Relaxed point defects in InSnClS2 (Pnma)

Each is one defect in a periodic cell, named by the atoms that it adds and removes. Nearby atoms may have rearranged, and its site needn't be the most stable one. Unless it was free, the lattice is the bulk crystal's, which may come from another functional.

In in place of one Sn atom (Cl12In13S24Sn11, charge -1), relaxed in r2SCAN+rVV10:
60
Lattice="9.128 3.8989 0 0 11.6966 0 0 -3.8989 14.1312" pbc="T T T"
S 5.972 4.873 0.147
S 5.972 8.769 0.165
S 5.975 12.676 0.166
In 1.732 0.972 0.62
In 1.731 4.876 0.627
In 1.735 8.77 0.625
Cl 8.952 6.807 1.412
Cl 8.951 10.737 1.414
Cl 8.953 14.617 1.406
Sn 4.303 2.921 2.335
Sn 4.301 6.818 2.322
Sn 4.307 10.718 2.325
S 2.585 0.97 2.95
S 2.579 4.869 2.956
S 2.592 8.768 2.956
S 7.192 4.854 4.1
S 7.159 8.772 4.08
S 7.145 12.646 4.092
Sn 8.885 2.894 4.758
Sn 8.885 6.817 4.752
Sn 8.866 10.707 4.757
Cl 4.411 6.802 5.609
Cl 4.418 10.674 5.649
Cl 4.429 2.945 5.661
In 6.307 0.963 6.43
In 6.353 4.867 6.446
In 6.316 8.762 6.42
S 1.484 0.966 6.757
S 1.462 4.876 6.921
S 1.454 8.746 6.923
S 7.71 2.895 7.186
S 7.719 6.833 7.174
S 7.69 10.712 7.187
In 2.753 -0.934 7.684
In 2.758 2.857 7.687
In 2.856 6.814 7.699
Cl 4.737 0.971 8.474
Cl 4.787 4.945 8.469
Cl 4.756 8.718 8.461
Sn 0.376 4.829 9.42
Sn 0.36 8.806 9.419
In 0.059 0.981 9.505
S 2.108 -1.067 10.038
S 2.128 3.007 10.046
S 2.025 6.822 10.046
S 6.485 2.92 11.184
S 6.504 6.837 11.184
S 6.493 10.723 11.177
Sn 4.765 0.972 11.795
Sn 4.775 4.879 11.79
Sn 4.77 8.778 11.805
Cl 0.133 -2.921 12.718
Cl 0.138 0.976 12.747
Cl 0.139 4.879 12.72
In 7.34 2.927 13.51
In 7.332 6.822 13.514
In 7.34 10.719 13.505
S 3.116 -0.975 14.002
S 3.115 2.923 13.987
S 3.113 6.82 13.99
